Relaxed structures from a DFT study of CC(O)CHCO adsorbed on Mo(111)

They can include metastable forms and reference structures, such as a clean host or a free molecule. Learned potentials proposed many of the starting structures, and made any amorphous part.

A slab (C4HMo84O2), relaxed in rev-vdW-DF2 with the first 42 atoms held:
91
Lattice="11.7814 0 0 -5.8907 10.203 0 0 0 25" pbc="T T F"
Mo 9.257 0.486 6
Mo 1.683 1.943 6
Mo 5.891 3.401 6
Mo -1.683 4.859 6
Mo 2.525 6.316 6
Mo 6.732 7.774 6
Mo -0.841 9.231 6
Mo 6.732 0.972 6.909
Mo -0.841 2.429 6.909
Mo 3.366 3.887 6.909
Mo 7.574 5.344 6.909
Mo 0 6.802 6.909
Mo 4.208 8.26 6.909
Mo -3.366 9.717 6.909
Mo 0 0 7.818
Mo 4.208 1.458 7.818
Mo 8.415 2.915 7.818
Mo 0.842 4.373 7.818
Mo 5.049 5.83 7.818
Mo -2.525 7.288 7.818
Mo 1.683 8.745 7.818
Mo 9.257 0.486 8.727
Mo 1.683 1.943 8.727
Mo 5.891 3.401 8.727
Mo -1.683 4.859 8.727
Mo 2.525 6.316 8.727
Mo 6.732 7.774 8.727
Mo -0.841 9.231 8.727
Mo 6.732 0.972 9.636
Mo -0.841 2.429 9.636
Mo 3.366 3.887 9.636
Mo 7.574 5.344 9.636
Mo 0 6.802 9.636
Mo 4.208 8.26 9.636
Mo -3.366 9.717 9.636
Mo 0 0 10.545
Mo 4.208 1.458 10.545
Mo 8.415 2.915 10.545
Mo 0.842 4.373 10.545
Mo 5.049 5.83 10.545
Mo -2.525 7.288 10.545
Mo 1.683 8.745 10.545
Mo 9.255 0.471 11.482
Mo 1.672 1.945 11.462
Mo 5.898 3.398 11.455
Mo -1.682 4.86 11.47
Mo 2.527 6.322 11.46
Mo 6.732 7.775 11.463
Mo -0.838 9.227 11.467
Mo 3.363 3.881 12.28
Mo 6.732 0.957 12.406
Mo -0.848 2.417 12.4
Mo 7.588 5.342 12.394
Mo 0.002 6.808 12.409
Mo 4.218 8.252 12.404
Mo -3.365 9.717 12.396
Mo 4.206 1.459 13.267
Mo 8.408 2.894 13.306
Mo 0.836 4.39 13.303
Mo 5.051 5.828 13.28
Mo -2.543 7.3 13.301
Mo 1.687 8.732 13.341
Mo 5.887 10.179 13.317
Mo 1.666 1.914 14.229
Mo 5.901 3.398 14.197
Mo 2.57 6.318 14.245
Mo 9.265 0.459 14.291
Mo -1.678 4.829 14.267
Mo 6.71 7.745 14.277
Mo -0.863 9.284 14.268
Mo 3.371 3.828 14.895
Mo -0.843 2.416 15.031
Mo 7.588 5.313 15.021
Mo -3.338 9.757 15.04
Mo 6.686 0.976 15.057
Mo -0.116 6.834 15.072
Mo 4.278 8.302 15.153
Mo 0.054 0.037 15.783
Mo 8.409 2.903 15.754
Mo 0.905 4.39 15.775
Mo 5.055 5.735 15.799
Mo -2.581 7.309 15.763
Mo 1.675 8.701 15.822
Mo 4.186 1.601 15.908
C 1.625 6.395 16.215
C 2.904 6.533 16.867
C 3.547 4.149 16.979
O 3.285 7.859 17.069
O 3.955 3.005 17.51
C 3.615 5.451 17.571
H 4.039 5.648 18.564

A slab (C4HMo84O2), relaxed in rev-vdW-DF2 with the first 42 atoms held:
91
Lattice="11.7814 0 0 -5.8907 10.203 0 0 0 25" pbc="T T F"
Mo 9.257 0.486 6
Mo 1.683 1.943 6
Mo 5.891 3.401 6
Mo -1.683 4.859 6
Mo 2.525 6.316 6
Mo 6.732 7.774 6
Mo -0.841 9.231 6
Mo 6.732 0.972 6.909
Mo -0.841 2.429 6.909
Mo 3.366 3.887 6.909
Mo 7.574 5.344 6.909
Mo 0 6.802 6.909
Mo 4.208 8.26 6.909
Mo -3.366 9.717 6.909
Mo 0 0 7.818
Mo 4.208 1.458 7.818
Mo 8.415 2.915 7.818
Mo 0.842 4.373 7.818
Mo 5.049 5.83 7.818
Mo -2.525 7.288 7.818
Mo 1.683 8.745 7.818
Mo 9.257 0.486 8.727
Mo 1.683 1.943 8.727
Mo 5.891 3.401 8.727
Mo -1.683 4.859 8.727
Mo 2.525 6.316 8.727
Mo 6.732 7.774 8.727
Mo -0.841 9.231 8.727
Mo 6.732 0.972 9.636
Mo -0.841 2.429 9.636
Mo 3.366 3.887 9.636
Mo 7.574 5.344 9.636
Mo 0 6.802 9.636
Mo 4.208 8.26 9.636
Mo -3.366 9.717 9.636
Mo 0 0 10.545
Mo 4.208 1.458 10.545
Mo 8.415 2.915 10.545
Mo 0.842 4.373 10.545
Mo 5.049 5.83 10.545
Mo -2.525 7.288 10.545
Mo 1.683 8.745 10.545
Mo 9.256 0.472 11.474
Mo 1.678 1.943 11.46
Mo 5.894 3.406 11.461
Mo -1.69 4.863 11.465
Mo 2.512 6.32 11.455
Mo 6.737 7.775 11.463
Mo -0.83 9.23 11.474
Mo 3.359 3.876 12.323
Mo 6.728 0.965 12.397
Mo -0.85 2.421 12.393
Mo 7.576 5.347 12.385
Mo -0.01 6.805 12.404
Mo 4.208 8.238 12.413
Mo -3.351 9.719 12.399
Mo 4.203 1.472 13.282
Mo 8.416 2.9 13.298
Mo 0.812 4.366 13.279
Mo 5.034 5.822 13.302
Mo -2.519 7.303 13.303
Mo 1.688 8.728 13.327
Mo 5.894 10.193 13.305
Mo 1.676 1.903 14.233
Mo 5.894 3.395 14.199
Mo 2.527 6.281 14.226
Mo 6.747 7.765 14.245
Mo 9.239 0.458 14.264
Mo -1.703 4.862 14.262
Mo -0.846 9.266 14.295
Mo 6.698 0.985 15.039
Mo -0.859 2.416 15.02
Mo 3.305 3.827 14.97
Mo 7.554 5.322 15.017
Mo -3.34 9.743 15.045
Mo -0.088 6.809 15.104
Mo 4.305 8.28 15.101
Mo 8.408 2.911 15.749
Mo 0.033 0.017 15.775
Mo 0.779 4.353 15.759
Mo -2.586 7.321 15.766
Mo 1.714 8.713 15.774
Mo 4.285 1.622 15.912
Mo 5.081 5.724 15.853
C 3.076 6.939 16.237
C 2.264 5.928 16.838
O 0.903 6.125 17.023
C 4.099 4.196 17.057
C 2.725 4.597 17.261
O 4.41 2.935 17.456
H 2.094 4.022 17.963

A slab (C4HMo84O2), relaxed in rev-vdW-DF2 with the first 42 atoms held:
91
Lattice="11.7814 0 0 -5.8907 10.203 0 0 0 25" pbc="T T F"
Mo 9.257 0.486 6
Mo 1.683 1.943 6
Mo 5.891 3.401 6
Mo -1.683 4.859 6
Mo 2.525 6.316 6
Mo 6.732 7.774 6
Mo -0.841 9.231 6
Mo 6.732 0.972 6.909
Mo -0.841 2.429 6.909
Mo 3.366 3.887 6.909
Mo 7.574 5.344 6.909
Mo 0 6.802 6.909
Mo 4.208 8.26 6.909
Mo -3.366 9.717 6.909
Mo 0 0 7.818
Mo 4.208 1.458 7.818
Mo 8.415 2.915 7.818
Mo 0.842 4.373 7.818
Mo 5.049 5.83 7.818
Mo -2.525 7.288 7.818
Mo 1.683 8.745 7.818
Mo 9.257 0.486 8.727
Mo 1.683 1.943 8.727
Mo 5.891 3.401 8.727
Mo -1.683 4.859 8.727
Mo 2.525 6.316 8.727
Mo 6.732 7.774 8.727
Mo -0.841 9.231 8.727
Mo 6.732 0.972 9.636
Mo -0.841 2.429 9.636
Mo 3.366 3.887 9.636
Mo 7.574 5.344 9.636
Mo 0 6.802 9.636
Mo 4.208 8.26 9.636
Mo -3.366 9.717 9.636
Mo 0 0 10.545
Mo 4.208 1.458 10.545
Mo 8.415 2.915 10.545
Mo 0.842 4.373 10.545
Mo 5.049 5.83 10.545
Mo -2.525 7.288 10.545
Mo 1.683 8.745 10.545
Mo 9.251 0.486 11.462
Mo 1.69 1.944 11.464
Mo 5.892 3.398 11.467
Mo -1.679 4.862 11.464
Mo 2.521 6.32 11.477
Mo 6.723 7.773 11.462
Mo -0.841 9.223 11.459
Mo -3.363 9.706 12.321
Mo 6.731 0.965 12.402
Mo -0.843 2.426 12.383
Mo 3.363 3.879 12.398
Mo 7.571 5.335 12.396
Mo 0 6.79 12.397
Mo 4.2 8.258 12.405
Mo 4.221 1.43 13.321
Mo 8.422 2.929 13.291
Mo 0.828 4.382 13.313
Mo 5.034 5.828 13.307
Mo -2.524 7.288 13.28
Mo 1.672 8.742 13.324
Mo 5.878 10.201 13.294
Mo 9.281 0.475 14.245
Mo 1.682 1.951 14.209
Mo 6.71 7.744 14.215
Mo -0.86 9.197 14.23
Mo 5.857 3.405 14.257
Mo -1.702 4.897 14.281
Mo 2.508 6.312 14.283
Mo -0.836 2.4 15.015
Mo 3.351 3.86 15.035
Mo 7.544 5.349 15.025
Mo -3.471 9.717 14.963
Mo 6.809 1.056 15.063
Mo 0.008 6.724 15.136
Mo 4.207 8.277 15.054
Mo 0.033 0.053 15.843
Mo 8.436 2.947 15.76
Mo 0.849 4.281 15.773
Mo 5.029 5.814 15.753
Mo -2.575 7.337 15.78
Mo 1.678 8.748 15.807
Mo 4.161 1.307 15.882
C -0.259 9.93 16.202
C -0.734 8.795 16.95
O 0.167 7.763 17.095
O -4.165 9.937 17.129
C -2.808 9.984 17.062
C -2.052 8.807 17.52
H -2.321 8.205 18.398

A slab (C4HMo84O2), relaxed in rev-vdW-DF2 with the first 42 atoms held:
91
Lattice="11.7814 0 0 -5.8907 10.203 0 0 0 25" pbc="T T F"
Mo 9.257 0.486 6
Mo 1.683 1.943 6
Mo 5.891 3.401 6
Mo -1.683 4.859 6
Mo 2.525 6.316 6
Mo 6.732 7.774 6
Mo -0.841 9.231 6
Mo 6.732 0.972 6.909
Mo -0.841 2.429 6.909
Mo 3.366 3.887 6.909
Mo 7.574 5.344 6.909
Mo 0 6.802 6.909
Mo 4.208 8.26 6.909
Mo -3.366 9.717 6.909
Mo 0 0 7.818
Mo 4.208 1.458 7.818
Mo 8.415 2.915 7.818
Mo 0.842 4.373 7.818
Mo 5.049 5.83 7.818
Mo -2.525 7.288 7.818
Mo 1.683 8.745 7.818
Mo 9.257 0.486 8.727
Mo 1.683 1.943 8.727
Mo 5.891 3.401 8.727
Mo -1.683 4.859 8.727
Mo 2.525 6.316 8.727
Mo 6.732 7.774 8.727
Mo -0.841 9.231 8.727
Mo 6.732 0.972 9.636
Mo -0.841 2.429 9.636
Mo 3.366 3.887 9.636
Mo 7.574 5.344 9.636
Mo 0 6.802 9.636
Mo 4.208 8.26 9.636
Mo -3.366 9.717 9.636
Mo 0 0 10.545
Mo 4.208 1.458 10.545
Mo 8.415 2.915 10.545
Mo 0.842 4.373 10.545
Mo 5.049 5.83 10.545
Mo -2.525 7.288 10.545
Mo 1.683 8.745 10.545
Mo 9.26 0.481 11.472
Mo 1.681 1.945 11.465
Mo 5.891 3.406 11.462
Mo -1.688 4.862 11.467
Mo 2.515 6.316 11.46
Mo 6.728 7.774 11.461
Mo -0.832 9.225 11.465
Mo 3.36 3.88 12.34
Mo 6.728 0.964 12.387
Mo -0.846 2.434 12.406
Mo 7.565 5.345 12.391
Mo -0.012 6.798 12.383
Mo 4.205 8.248 12.41
Mo -3.361 9.716 12.391
Mo 11.773 0 13.307
Mo 4.207 1.447 13.291
Mo 8.422 2.906 13.303
Mo 0.842 4.379 13.309
Mo 5.026 5.828 13.318
Mo -2.535 7.29 13.294
Mo 1.689 8.729 13.318
Mo 1.656 1.92 14.228
Mo 5.901 3.392 14.208
Mo 2.522 6.266 14.222
Mo 6.73 7.763 14.241
Mo 9.239 0.48 14.26
Mo -1.705 4.861 14.257
Mo -0.855 9.23 14.262
Mo 6.705 0.973 15.022
Mo -0.835 2.452 15.041
Mo 3.376 3.775 14.987
Mo 7.543 5.321 15.029
Mo -3.356 9.721 15.025
Mo -0.099 6.813 15.066
Mo 4.267 8.303 15.097
Mo 0.022 0.019 15.771
Mo 4.283 1.467 15.836
Mo 8.409 2.915 15.75
Mo 0.881 4.471 15.823
Mo -2.623 7.312 15.764
Mo 1.675 8.709 15.774
Mo 4.984 5.79 15.873
C 3.018 6.97 16.242
C 2.14 6.11 16.992
C 3.852 4.387 17.078
O 0.777 6.351 17.052
O 4.019 3.043 17.153
C 2.549 4.842 17.514
H 1.964 4.317 18.282

A slab (C4HMo84O2), relaxed in rev-vdW-DF2 with the first 42 atoms held:
91
Lattice="11.7814 0 0 -5.8907 10.203 0 0 0 25" pbc="T T F"
Mo 9.257 0.486 6
Mo 1.683 1.943 6
Mo 5.891 3.401 6
Mo -1.683 4.859 6
Mo 2.525 6.316 6
Mo 6.732 7.774 6
Mo -0.841 9.231 6
Mo 6.732 0.972 6.909
Mo -0.841 2.429 6.909
Mo 3.366 3.887 6.909
Mo 7.574 5.344 6.909
Mo 0 6.802 6.909
Mo 4.208 8.26 6.909
Mo -3.366 9.717 6.909
Mo 0 0 7.818
Mo 4.208 1.458 7.818
Mo 8.415 2.915 7.818
Mo 0.842 4.373 7.818
Mo 5.049 5.83 7.818
Mo -2.525 7.288 7.818
Mo 1.683 8.745 7.818
Mo 9.257 0.486 8.727
Mo 1.683 1.943 8.727
Mo 5.891 3.401 8.727
Mo -1.683 4.859 8.727
Mo 2.525 6.316 8.727
Mo 6.732 7.774 8.727
Mo -0.841 9.231 8.727
Mo 6.732 0.972 9.636
Mo -0.841 2.429 9.636
Mo 3.366 3.887 9.636
Mo 7.574 5.344 9.636
Mo 0 6.802 9.636
Mo 4.208 8.26 9.636
Mo -3.366 9.717 9.636
Mo 0 0 10.545
Mo 4.208 1.458 10.545
Mo 8.415 2.915 10.545
Mo 0.842 4.373 10.545
Mo 5.049 5.83 10.545
Mo -2.525 7.288 10.545
Mo 1.683 8.745 10.545
Mo 9.257 0.482 11.46
Mo 1.683 1.942 11.466
Mo 5.891 3.41 11.469
Mo -1.688 4.857 11.467
Mo 2.529 6.32 11.471
Mo 6.733 7.767 11.456
Mo -0.849 9.23 11.463
Mo 6.725 0.973 12.384
Mo -0.844 2.421 12.377
Mo 3.367 3.879 12.396
Mo 7.571 5.339 12.393
Mo 0.002 6.791 12.399
Mo 4.216 8.261 12.404
Mo -3.364 9.712 12.359
Mo 4.2 1.449 13.314
Mo 8.407 2.905 13.29
Mo 0.841 4.374 13.297
Mo 5.054 5.845 13.32
Mo -2.54 7.291 13.299
Mo 1.678 8.738 13.3
Mo -5.874 10.186 13.303
Mo 9.275 0.481 14.24
Mo 1.653 1.933 14.221
Mo -1.685 4.837 14.246
Mo 6.74 7.826 14.237
Mo -0.811 9.216 14.23
Mo 5.884 3.408 14.265
Mo 2.526 6.286 14.261
Mo 6.718 0.972 15.01
Mo -0.849 2.428 15.009
Mo 3.358 3.869 15.029
Mo -0.019 6.787 15.026
Mo 7.597 5.252 15.079
Mo 4.098 8.286 15.095
Mo -3.277 9.798 15.13
Mo 0.826 4.36 15.748
Mo 4.209 1.509 15.798
Mo 8.417 2.83 15.762
Mo 5.053 5.852 15.779
Mo -2.589 7.276 15.775
Mo 1.635 8.765 15.772
Mo 11.69 0.041 15.942
C 5.884 7.928 16.236
C 7.143 7.649 16.874
O 7.591 6.35 17.035
C -4.035 10.078 17.015
C -3.658 8.656 17.278
O 0.893 0.485 17.678
H -2.974 8.437 18.113
